Relaxed structures from a DFT study of a free-standing (111) film of 8 cation layers cut from non-polar orthorhombic (Pbcn) HfO2; indexed on a 4.9 × 5.7 × 5.2 Å cell, bare

They can include metastable forms, forms that only their symmetry keeps from distorting, and reference structures, such as a clean host or a free molecule. Many lattices were held, and may come from another functional. Learned potentials proposed many of the starting structures, and made any amorphous part.

A film (32 Hf and 64 O atoms), relaxed in r2SCAN+rVV10:
96
Lattice="7.1478 0 0 -3.3584 6.7313 0 0 0 37.5" pbc="T T F"
O 6.003 1.688 7.006
O 1.676 1.462 7.286
O 0.539 6.148 7.362
O 3.78 5.7 7.838
Hf 0.272 2.694 7.974
Hf -1.318 6.371 7.978
O -1.264 4.191 8.133
Hf 5.485 0.214 8.192
Hf 3.942 3.682 8.494
O 1.907 3.807 8.858
O 4.124 1.741 9.068
O -0.192 1.48 9.455
O -1.131 6.505 9.961
O 1.706 6.292 10.233
O 4.019 4.252 10.405
Hf 3.708 1.041 10.935
Hf 1.946 4.416 10.906
O -0.021 3.855 11.04
O 2.103 2.275 11.305
Hf 0.116 1.717 11.428
Hf -1.557 5.121 11.443
O 5.249 1.901 11.936
O -3.002 6.557 12.111
O -0.163 6.369 12.417
O 2.257 4.599 12.944
O -2.065 4.404 13.306
O 0.19 2.345 13.48
Hf 5.335 2.508 13.998
Hf 3.645 5.873 13.999
O 3.34 1.965 14.083
O 5.437 0.383 14.35
Hf 1.77 3.213 14.41
Hf 0.077 6.572 14.431
O -1.919 6.73 14.954
O 0.353 4.68 15.121
O 3.177 4.475 15.444
O 5.6 2.714 16.004
O 1.286 2.515 16.313
O 3.543 0.455 16.495
Hf 1.544 0.628 17.021
Hf -0.129 3.987 17.018
O 6.697 0.073 17.102
O -1.707 5.224 17.367
Hf 5.122 1.31 17.451
Hf 3.445 4.675 17.453
O 1.445 4.844 17.98
O 3.705 2.783 18.151
O -0.607 2.584 18.469
O 1.807 0.822 19.03
O 4.643 0.622 19.347
O 3.544 5.294 19.519
Hf 3.226 2.096 20.047
Hf 1.544 5.462 20.046
O -0.452 4.913 20.131
O 1.651 3.333 20.396
Hf -0.344 2.778 20.478
Hf -2.03 6.15 20.482
O 4.805 2.951 21.004
O -0.085 0.891 21.186
O 2.748 0.692 21.495
O 1.812 5.662 22.055
O -2.512 5.456 22.378
O -0.239 3.407 22.545
Hf 6.578 0.192 23.089
O 2.911 3.023 23.149
Hf 4.913 3.565 23.068
O 5.008 1.44 23.415
Hf 3.012 0.897 23.501
Hf 1.344 4.264 23.5
O 1.01 1.06 24.019
O -0.093 5.733 24.194
O 2.732 5.538 24.555
O 5.153 3.768 25.082
O 0.843 3.58 25.388
O 3.099 1.506 25.563
Hf 1.084 1.688 26.072
Hf -0.601 5.016 26.056
O 6.245 1.131 26.195
O -2.137 6.282 26.458
Hf 4.64 2.365 26.564
Hf 3.044 5.721 26.593
O 0.97 5.885 27.094
O 3.283 3.846 27.266
O -1.027 3.632 27.538
O 1.392 1.925 28.045
O 4.223 1.665 28.432
O 3.082 6.33 28.642
Hf 1.047 6.455 29.005
Hf 2.862 3.192 29.308
O -0.895 5.946 29.367
Hf 0.928 0.712 29.526
Hf -0.841 3.765 29.522
O 1.209 4.437 29.661
O 4.45 3.989 30.138
O -0.477 1.943 30.213
O 2.344 1.719 30.494

A film (32 Hf and 64 O atoms), relaxed in r2SCAN+rVV10:
96
Lattice="7.1478 0 0 -3.3584 6.7313 0 0 0 37.3" pbc="T T F"
O 1.319 1.575 7.018
O 5.513 2.197 7.136
O 0.393 6.368 7.194
O 3.68 5.786 7.66
Hf 0.191 2.904 7.933
Hf -1.475 6.578 7.878
Hf 5.352 0.35 8.055
Hf 4.045 3.648 8.206
O -1.248 4.472 8.159
O 1.932 3.819 8.638
O 3.903 1.755 8.979
O -0.247 1.524 9.276
O -1.267 6.648 9.868
O 1.629 6.331 10.005
O 4.018 4.238 10.18
Hf 1.98 4.453 10.68
Hf 3.653 1.083 10.849
O -0.007 3.872 10.77
O 2.085 2.345 11.204
Hf -1.571 5.104 11.204
Hf 0.128 1.717 11.254
O 5.265 1.92 11.747
O -3.046 6.547 11.91
O -0.182 6.338 12.238
O 2.235 4.631 12.741
O -2.079 4.407 13.08
O 0.178 2.351 13.287
Hf 5.329 2.527 13.807
Hf 3.642 5.88 13.797
O 3.339 1.958 13.852
O 5.438 0.394 14.163
Hf 1.775 3.22 14.185
Hf 0.084 6.562 14.24
O -1.914 6.727 14.75
O 0.351 4.671 14.92
O 3.186 4.46 15.232
O 5.595 2.72 15.811
O 1.291 2.514 16.095
O 3.544 0.455 16.295
Hf 1.544 0.631 16.813
Hf -0.12 3.981 16.816
O 6.701 0.064 16.891
Hf 5.128 1.302 17.247
Hf 3.458 4.666 17.243
O -1.698 5.222 17.163
O 1.457 4.838 17.771
O 3.712 2.777 17.948
O -0.593 2.571 18.262
O 1.813 0.819 18.823
O 4.65 0.617 19.141
O 3.552 5.287 19.309
Hf 3.233 2.09 19.842
Hf 1.553 5.456 19.836
O -0.443 4.906 19.917
O 1.659 3.328 20.191
Hf -0.335 2.77 20.27
Hf -2.021 6.143 20.269
O 4.815 2.945 20.794
O -0.078 0.883 20.976
O 2.756 0.683 21.285
O 1.82 5.657 21.845
O -2.504 5.45 22.166
O -0.232 3.401 22.336
Hf 6.586 0.186 22.878
O 2.919 3.016 22.936
Hf 4.92 3.559 22.857
O 5.016 1.434 23.205
Hf 3.021 0.89 23.29
Hf 1.353 4.257 23.289
O 1.018 1.055 23.807
O -0.085 5.726 23.982
O 2.74 5.531 24.344
O 5.159 3.763 24.871
O 0.85 3.575 25.176
O 3.106 1.5 25.351
Hf -0.594 5.01 25.844
Hf 1.091 1.683 25.859
O 6.252 1.125 25.981
O -2.13 6.276 26.246
Hf 4.647 2.359 26.351
Hf 3.051 5.715 26.381
O 0.977 5.88 26.881
O 3.29 3.84 27.054
O -1.021 3.626 27.326
O 1.399 1.92 27.832
O 4.229 1.659 28.218
O 3.089 6.324 28.43
Hf 1.054 6.449 28.792
Hf 2.869 3.186 29.095
O -0.889 5.94 29.151
Hf 0.934 0.706 29.312
Hf -0.835 3.76 29.308
O 1.215 4.431 29.45
O 4.456 3.983 29.926
O -0.472 1.938 29.997
O 2.35 1.713 30.282

A film (32 Hf and 64 O atoms), relaxed in r2SCAN+rVV10:
96
Lattice="7.1478 0 0 -3.3584 6.7313 0 0 0 37" pbc="T T F"
O 1.316 1.582 6.979
O 5.509 2.202 7.091
O 0.389 6.374 7.152
O 3.675 5.793 7.616
Hf -1.479 6.583 7.835
Hf 0.186 2.91 7.891
Hf 5.348 0.357 8.012
O -1.253 4.478 8.114
Hf 4.04 3.654 8.163
O 1.927 3.826 8.595
O 3.899 1.761 8.936
O -0.253 1.53 9.235
O -1.271 6.653 9.824
O 1.625 6.338 9.963
O 4.014 4.245 10.137
Hf 1.976 4.459 10.637
O -0.012 3.879 10.727
Hf 3.648 1.09 10.805
Hf 0.123 1.724 11.212
O 2.08 2.35 11.16
Hf -1.576 5.111 11.162
O 5.259 1.927 11.705
O -3.051 6.554 11.867
O -0.187 6.345 12.195
O 2.23 4.637 12.699
O -2.084 4.414 13.039
O 0.172 2.359 13.245
O 3.333 1.965 13.81
Hf 5.323 2.534 13.764
Hf 3.637 5.887 13.755
O 5.432 0.401 14.12
Hf 1.769 3.227 14.144
Hf 0.079 6.568 14.197
O 1.439 0.004 14.708
O 0.347 4.679 14.879
O 3.181 4.468 15.191
O 5.591 2.728 15.768
O 1.286 2.522 16.055
O 3.538 0.462 16.252
O 6.695 0.072 16.847
Hf 1.539 0.639 16.769
Hf -0.126 3.989 16.777
O -1.704 5.231 17.123
Hf 5.123 1.311 17.202
Hf 3.451 4.675 17.202
O 1.451 4.847 17.731
O 3.708 2.786 17.904
O -0.598 2.577 18.22
O 1.803 0.833 18.779
O 4.645 0.625 19.095
O 3.544 5.296 19.268
Hf 3.23 2.1 19.796
Hf 1.544 5.467 19.798
O -0.449 4.911 19.875
Hf -0.333 2.772 20.23
O 1.658 3.339 20.152
Hf -2.027 6.153 20.223
O 4.815 2.948 20.747
O -0.08 0.889 20.945
O 2.763 0.682 21.231
O 1.815 5.674 21.809
O -2.5 5.463 22.12
O -0.234 3.408 22.292
Hf 4.916 3.573 22.802
Hf 6.584 0.183 22.855
O 2.92 3.01 22.879
Hf 3.03 0.878 23.235
O 5.019 1.445 23.188
Hf 1.358 4.256 23.245
O 1.032 1.053 23.754
O -0.07 5.729 23.96
O 2.764 5.505 24.301
O 5.181 3.798 24.804
O 0.897 3.589 25.132
O 3.094 1.485 25.295
O 6.273 1.062 25.84
Hf 1.082 1.687 25.787
Hf -0.578 5.033 25.837
Hf 4.704 2.323 26.195
O -2.142 6.264 26.272
Hf 3.018 5.685 26.363
O 0.98 5.899 26.863
O 3.368 3.806 27.037
O -0.884 3.492 27.176
O 1.457 1.882 27.764
O 4.453 1.652 28.064
O 3.066 6.318 28.404
Hf 0.954 6.491 28.837
O -0.901 5.668 28.887
Hf 3.003 3.057 28.987
Hf 1.018 0.504 29.11
Hf -0.676 3.563 29.165
O 1.318 4.352 29.384
O 4.603 3.772 29.847
O 2.841 1.213 29.909
O -0.113 1.833 30.021
